Relaxed surfaces of Ti4CN3 (I4/mmm)

Miller indices refer to the conventional cell with roughly a = 4.3 Å, c = 8.5 Å. A slab's termination, or an adsorbate's site, needn't be the most stable one. Unless it was free, the lattice is the bulk crystal's, which may come from another functional.

A (001) slab (3 C, 9 N and 12 Ti atoms), relaxed in r2SCAN with the first 8 atoms held:
24
Lattice="4.2484 0 0 0 4.2484 0 0 0 25.439" pbc="T T F"
Ti 2.124 2.124 11.621
Ti 0 0 11.742
N 2.124 0 11.682
N 0 2.124 11.682
C 0 0 13.818
Ti 2.124 0 13.818
Ti 0 2.124 13.818
N 2.124 2.124 13.818
N 2.124 0 7.38
N 0 2.124 7.38
Ti 0 0 7.541
Ti 2.124 2.124 7.52
N 0 0 9.535
C 2.124 2.124 9.528
Ti 2.124 0 9.561
Ti 0 2.124 9.561
Ti 0 0 15.913
Ti 2.124 2.124 15.948
N 2.124 0 15.963
N 0 2.124 15.963
Ti 2.124 0 17.969
Ti 0 2.124 17.969
N 0 0 18.064
C 2.124 2.124 18.149
